Relaxed structures: Fm-3m Na2S(110) on C2/m Y2Si2O7(010)

3 cells of Na2S(110) on 3 of Y2Si2O7(010), with [1-10] along [001]; the film is strained by +4.9% and +2.1% in the plane and −1.9% along its normal. The learned potential PET-MAD placed the film on the substrate, for up to three pairs of terminations. DFT then relaxed up to 6 Å on each side of the interface, with the rest of the substrate held and the rest of the film rigid, and the same atoms of each slab alone.

The interface (48 Na, 105 O, 24 S, 30 Si and 30 Y atoms), relaxed in r2SCAN+rVV10:
237
Lattice="4.7177 0 0 0.5224 20.1975 0 0 0 53.76" pbc="T T F"
Y 4.017 3.368 7.408
Y 2.618 10.1 7.408
Y 1.22 16.833 7.408
O 0.862 1.823 7.46
O 2.453 4.914 7.458
O 4.181 8.555 7.46
O 1.054 11.646 7.458
O 2.782 15.288 7.46
O 4.374 18.379 7.458
O 2.356 0 8.832
Si 1.636 1.46 8.828
Si 1.68 5.273 8.828
O 0.958 6.732 8.832
Si 0.238 8.193 8.828
Si 5 12.006 8.828
O 4.277 13.465 8.832
Si 3.557 14.925 8.828
Si 3.601 18.738 8.828
O 2.899 2.505 8.985
O 0.418 4.228 8.985
O 1.501 9.237 8.985
O 3.737 10.961 8.985
O 4.82 15.97 8.985
O 2.339 17.693 8.985
O 0.706 1.572 10.181
O 2.613 5.163 10.18
O 4.025 8.304 10.181
O 1.214 11.896 10.18
O 2.627 15.037 10.181
O 4.534 18.628 10.18
Y 4.017 3.368 10.709
Y 2.619 10.1 10.709
Y 1.22 16.833 10.709
Y 0 0.002 11.619
Y 3.319 6.734 11.619
Y 1.921 13.467 11.619
O 3.301 1.765 12.065
O 4.735 4.969 12.066
O 1.902 8.497 12.065
O 3.337 11.701 12.066
O 0.504 15.23 12.065
O 1.938 18.434 12.066
O 1.175 0.807 13.396
Si 2.374 1.897 13.396
O 1.66 3.366 13.396
Si 0.945 4.835 13.396
O 2.145 5.925 13.396
O 4.494 7.54 13.396
Si 0.976 8.63 13.396
O 0.261 10.099 13.396
Si 4.264 11.568 13.396
O 0.746 12.658 13.396
O 3.095 14.272 13.396
Si 4.295 15.362 13.396
O 3.58 16.831 13.396
Si 2.866 18.3 13.396
O 4.065 19.39 13.396
O 3.298 1.777 14.735
O 4.739 4.956 14.735
O 1.9 8.509 14.735
O 3.34 11.688 14.735
O 0.502 15.242 14.735
O 1.942 18.421 14.735
Y 0 0 15.134
Y 3.319 6.732 15.134
Y 1.921 13.465 15.134
Y 4.019 3.366 16.139
Y 2.62 10.099 16.139
Y 1.222 16.831 16.139
O 0.72 1.589 16.538
O 2.599 5.143 16.538
O 4.039 8.322 16.538
O 1.201 11.876 16.538
O 2.641 15.055 16.538
O 4.52 18.608 16.538
O 2.359 0 17.878
Si 1.644 1.469 17.878
O 2.844 2.559 17.878
O 0.475 4.174 17.878
Si 1.675 5.263 17.878
O 0.96 6.732 17.878
Si 0.246 8.202 17.878
O 1.445 9.291 17.878
O 3.795 10.906 17.878
Si 4.994 11.996 17.878
O 4.28 13.465 17.878
Si 3.565 14.934 17.878
O 4.765 16.024 17.878
O 2.396 17.639 17.878
Si 3.596 18.728 17.878
O 0.72 1.589 19.218
O 2.599 5.143 19.218
O 4.039 8.322 19.218
O 1.201 11.876 19.218
O 2.641 15.055 19.218
O 4.52 18.608 19.218
Y 4.019 3.366 19.617
Y 2.62 10.099 19.617
Y 1.222 16.831 19.617
Y 0 0 20.621
Y 3.319 6.732 20.621
Y 1.921 13.465 20.621
O 3.298 1.777 21.02
O 4.739 4.956 21.02
O 1.9 8.509 21.02
O 3.34 11.688 21.02
O 0.502 15.242 21.02
O 1.942 18.421 21.02
O 1.175 0.807 22.36
Si 2.374 1.897 22.36
O 1.66 3.366 22.36
Si 0.945 4.835 22.36
O 2.145 5.925 22.36
O 4.494 7.54 22.36
Si 0.976 8.63 22.36
O 0.261 10.099 22.36
Si 4.264 11.568 22.36
O 0.746 12.658 22.36
O 3.095 14.272 22.36
Si 4.295 15.362 22.36
O 3.58 16.831 22.36
Si 2.866 18.3 22.36
O 4.065 19.39 22.36
O 3.286 1.755 23.697
O 4.728 4.951 23.694
O 1.897 8.485 23.69
O 3.343 11.713 23.69
O 0.512 15.246 23.694
O 1.954 18.442 23.697
Y 0 0 24.118
Y 3.315 6.722 24.135
Y 1.925 13.475 24.135
Y 2.62 10.099 25.025
Y 3.975 3.355 25.065
Y 1.265 16.842 25.066
O 0.619 1.514 25.622
O 2.56 5.128 25.551
O 3.979 8.327 25.563
O 1.261 11.87 25.564
O 2.681 15.069 25.552
O 4.622 18.683 25.624
O 1.478 9.24 26.743
O 3.762 10.956 26.744
O 2.766 2.513 26.754
O 0.342 4.212 26.797
O 0.893 6.728 26.798
O 4.347 13.468 26.801
O 4.898 15.984 26.797
O 2.475 17.683 26.754
Si 1.589 5.264 26.87
Si 0.227 8.205 26.88
Si 5.013 11.992 26.881
Si 3.651 14.933 26.871
O 2.36 0 27.032
Si 1.559 1.427 26.959
Si 3.681 18.771 26.96
O 0.764 1.767 28.334
O 2.333 5.026 28.289
O 4.225 8.495 28.306
O 1.014 11.699 28.307
O 2.907 15.171 28.289
O 4.475 18.429 28.335
Y 3.822 3.35 28.394
Y 2.62 10.098 28.356
Y 1.419 16.847 28.395
Na 1.386 5.146 30.398
Na 3.852 15.041 30.397
Na 0.827 1.513 30.59
Na 4.804 8.394 30.557
Na 0.432 11.793 30.559
Na 4.403 18.666 30.595
S 3.345 3.24 31.008
S 2.619 10.094 31.002
S 1.898 16.954 31.008
S 0.387 6.698 32.857
S 4.849 13.493 32.855
Na 2.81 5.025 33.019
Na 2.638 8.332 33.035
Na 2.599 11.857 33.035
Na 2.425 15.166 33.018
S 5.235 20.193 32.959
Na 2.545 1.651 33.076
Na 2.69 18.544 33.08
Na 0.046 1.697 35.236
S 2.443 3.362 35.236
Na 4.841 5.029 35.236
Na 0.22 8.43 35.236
S 2.617 10.095 35.236
Na 5.015 11.761 35.236
Na 0.394 15.162 35.236
S 2.791 16.827 35.236
Na 5.189 18.494 35.236
Na 2.395 1.662 37.481
Na 2.492 5.063 37.481
S 4.888 6.728 37.481
Na 2.569 8.395 37.481
Na 2.666 11.796 37.481
S 5.063 13.461 37.481
Na 2.743 15.127 37.481
Na 2.84 18.528 37.481
S 5.237 20.194 37.481
Na 0.046 1.697 39.726
S 2.443 3.362 39.726
Na 4.841 5.029 39.725
Na 0.22 8.43 39.726
S 2.617 10.095 39.726
Na 5.015 11.761 39.725
Na 0.394 15.162 39.726
S 2.791 16.827 39.726
Na 5.189 18.494 39.725
Na 2.395 1.662 41.97
Na 2.492 5.063 41.971
S 4.888 6.728 41.971
Na 2.569 8.395 41.97
Na 2.666 11.796 41.971
S 5.063 13.461 41.971
Na 2.743 15.127 41.97
Na 2.84 18.528 41.971
S 5.237 20.194 41.971
Na 4.76 1.695 44.196
Na 4.844 5.029 44.194
Na 4.934 8.428 44.196
Na 5.018 11.762 44.194
Na 5.108 15.16 44.196
Na 5.192 18.494 44.194
S 2.442 3.364 44.286
S 2.616 10.096 44.286
S 2.791 16.829 44.286
Na 2.377 1.489 46.385
Na 2.515 5.236 46.386
S 0.175 6.728 46.355
Na 2.552 8.221 46.385
Na 2.689 11.969 46.386
S 0.35 13.46 46.355
Na 2.726 14.954 46.385
Na 2.863 18.701 46.386
S 0.524 20.193 46.355

The slab of C2/m Y2Si2O7(010) alone (105 O, 30 Si and 30 Y atoms), relaxed in r2SCAN+rVV10:
165
Lattice="4.7177 0 0 0.5224 20.1975 0 0 0 34.56" pbc="T T F"
Y 4.017 3.368 6.809
Y 2.618 10.1 6.809
Y 1.22 16.833 6.809
O 0.862 1.823 6.861
O 2.453 4.914 6.859
O 4.181 8.555 6.861
O 1.054 11.646 6.859
O 2.782 15.288 6.861
O 4.374 18.379 6.859
O 2.356 0 8.234
Si 1.636 1.46 8.23
Si 1.68 5.273 8.229
O 0.958 6.732 8.234
Si 0.238 8.193 8.23
Si 5 12.006 8.229
O 4.277 13.465 8.234
Si 3.557 14.925 8.23
Si 3.601 18.738 8.229
O 2.899 2.505 8.386
O 0.418 4.228 8.387
O 1.501 9.237 8.386
O 3.737 10.961 8.387
O 4.82 15.97 8.386
O 2.339 17.693 8.387
O 0.706 1.572 9.582
O 2.613 5.163 9.581
O 4.025 8.304 9.582
O 1.214 11.896 9.581
O 2.627 15.037 9.582
O 4.534 18.628 9.581
Y 4.017 3.368 10.11
Y 2.619 10.1 10.11
Y 1.22 16.833 10.11
Y 0 0.002 11.021
Y 3.319 6.734 11.021
Y 1.921 13.467 11.021
O 3.301 1.765 11.467
O 4.735 4.969 11.468
O 1.902 8.497 11.467
O 3.337 11.701 11.468
O 0.504 15.23 11.467
O 1.938 18.434 11.468
O 1.175 0.807 12.797
Si 2.374 1.897 12.797
O 1.66 3.366 12.797
Si 0.945 4.835 12.797
O 2.145 5.925 12.797
O 4.494 7.54 12.797
Si 0.976 8.63 12.797
O 0.261 10.099 12.797
Si 4.264 11.568 12.797
O 0.746 12.658 12.797
O 3.095 14.272 12.797
Si 4.295 15.362 12.797
O 3.58 16.831 12.797
Si 2.866 18.3 12.797
O 4.065 19.39 12.797
O 3.298 1.777 14.137
O 4.739 4.956 14.137
O 1.9 8.509 14.137
O 3.34 11.688 14.137
O 0.502 15.242 14.137
O 1.942 18.421 14.137
Y 0 0 14.536
Y 3.319 6.732 14.536
Y 1.921 13.465 14.536
Y 4.019 3.366 15.54
Y 2.62 10.099 15.54
Y 1.222 16.831 15.54
O 0.72 1.589 15.939
O 2.599 5.143 15.939
O 4.039 8.322 15.939
O 1.201 11.876 15.939
O 2.641 15.055 15.939
O 4.52 18.608 15.939
O 2.359 0 17.279
Si 1.644 1.469 17.279
O 2.844 2.559 17.279
O 0.475 4.174 17.279
Si 1.675 5.263 17.279
O 0.96 6.732 17.279
Si 0.246 8.202 17.279
O 1.445 9.291 17.279
O 3.795 10.906 17.279
Si 4.994 11.996 17.279
O 4.28 13.465 17.279
Si 3.565 14.934 17.279
O 4.765 16.024 17.279
O 2.396 17.639 17.279
Si 3.596 18.728 17.279
O 0.72 1.589 18.619
O 2.599 5.143 18.619
O 4.039 8.322 18.619
O 1.201 11.876 18.619
O 2.641 15.055 18.619
O 4.52 18.608 18.619
Y 4.019 3.366 19.018
Y 2.62 10.099 19.018
Y 1.222 16.831 19.018
Y 0 0 20.023
Y 3.319 6.732 20.023
Y 1.921 13.465 20.023
O 3.298 1.777 20.422
O 4.739 4.956 20.422
O 1.9 8.509 20.422
O 3.34 11.688 20.422
O 0.502 15.242 20.422
O 1.942 18.421 20.422
O 1.175 0.807 21.762
Si 2.374 1.897 21.762
O 1.66 3.366 21.762
Si 0.945 4.835 21.762
O 2.145 5.925 21.762
O 4.494 7.54 21.762
Si 0.976 8.63 21.762
O 0.261 10.099 21.762
Si 4.264 11.568 21.762
O 0.746 12.658 21.762
O 3.095 14.272 21.762
Si 4.295 15.362 21.762
O 3.58 16.831 21.762
Si 2.866 18.3 21.762
O 4.065 19.39 21.762
O 3.3 1.762 23.093
O 4.737 4.97 23.093
O 1.902 8.495 23.093
O 3.338 11.703 23.093
O 0.503 15.227 23.093
O 1.94 18.435 23.093
Y 0 0 23.535
Y 3.319 6.733 23.535
Y 1.921 13.465 23.535
Y 4.019 3.366 24.442
Y 2.62 10.099 24.442
Y 1.222 16.831 24.442
O 0.713 1.576 24.968
O 2.607 5.156 24.968
O 4.032 8.309 24.968
O 1.208 11.889 24.968
O 2.634 15.041 24.968
O 4.527 18.621 24.968
O 2.908 2.501 26.172
O 0.412 4.231 26.172
O 1.509 9.234 26.172
O 3.731 10.963 26.172
O 4.828 15.966 26.171
O 2.333 17.696 26.172
O 2.359 0 26.327
Si 1.641 1.462 26.321
Si 1.678 5.27 26.322
O 0.96 6.732 26.327
Si 0.242 8.194 26.321
Si 4.998 12.003 26.322
O 4.28 13.465 26.328
Si 3.562 14.927 26.322
Si 3.599 18.735 26.322
O 0.857 1.823 27.686
O 2.462 4.909 27.686
O 4.177 8.556 27.686
O 1.063 11.641 27.686
O 2.778 15.289 27.686
O 4.383 18.374 27.686
Y 4.018 3.366 27.753
Y 2.62 10.099 27.753
Y 1.222 16.831 27.753

The strained slab of Fm-3m Na2S(110) alone (48 Na and 24 S atoms), relaxed in r2SCAN+rVV10:
72
Lattice="4.7177 0 0 0.5224 20.1975 0 0 0 28.8" pbc="T T F"
Na 0.065 1.869 6.621
Na 4.818 4.854 6.618
Na 0.247 8.595 6.625
Na 4.999 11.581 6.621
Na 0.419 15.332 6.619
Na 5.174 18.314 6.634
S 2.442 3.362 6.652
S 2.625 10.086 6.655
S 2.795 16.825 6.657
S 4.889 6.726 8.721
S 5.063 13.46 8.715
S 5.234 20.195 8.719
Na 2.395 1.654 8.809
Na 2.489 5.066 8.81
Na 2.57 8.382 8.816
Na 2.665 11.796 8.809
Na 2.746 15.12 8.814
Na 2.835 18.536 8.808
Na 0.045 1.696 11.033
S 2.442 3.361 11.033
Na 4.84 5.027 11.032
Na 0.219 8.428 11.033
S 2.616 10.093 11.033
Na 5.014 11.76 11.032
Na 0.393 15.161 11.033
S 2.79 16.826 11.033
Na 5.188 18.492 11.032
Na 2.394 1.661 13.277
Na 2.491 5.062 13.278
S 4.888 6.727 13.277
Na 2.568 8.393 13.277
Na 2.665 11.794 13.278
S 5.062 13.46 13.277
Na 2.743 15.126 13.277
Na 2.839 18.527 13.278
S 5.236 20.192 13.277
Na 0.045 1.696 15.522
S 2.442 3.361 15.522
Na 4.84 5.027 15.522
Na 0.219 8.428 15.522
S 2.616 10.093 15.522
Na 5.014 11.76 15.522
Na 0.393 15.161 15.522
S 2.79 16.826 15.522
Na 5.188 18.492 15.522
Na 2.394 1.661 17.767
Na 2.491 5.062 17.767
S 4.888 6.727 17.767
Na 2.568 8.393 17.767
Na 2.665 11.794 17.767
S 5.062 13.46 17.767
Na 2.743 15.126 17.767
Na 2.839 18.527 17.767
S 5.236 20.192 17.767
Na 4.759 1.694 19.992
Na 4.843 5.028 19.99
Na 4.933 8.427 19.992
Na 5.017 11.76 19.99
Na 5.107 15.159 19.992
Na 5.191 18.493 19.99
S 2.441 3.362 20.083
S 2.616 10.095 20.083
S 2.79 16.827 20.083
Na 2.377 1.487 22.182
Na 2.514 5.235 22.182
S 0.175 6.727 22.152
Na 2.551 8.22 22.182
Na 2.688 11.967 22.182
S 0.349 13.459 22.152
Na 2.725 14.952 22.182
Na 2.862 18.7 22.182
S 0.523 20.192 22.152
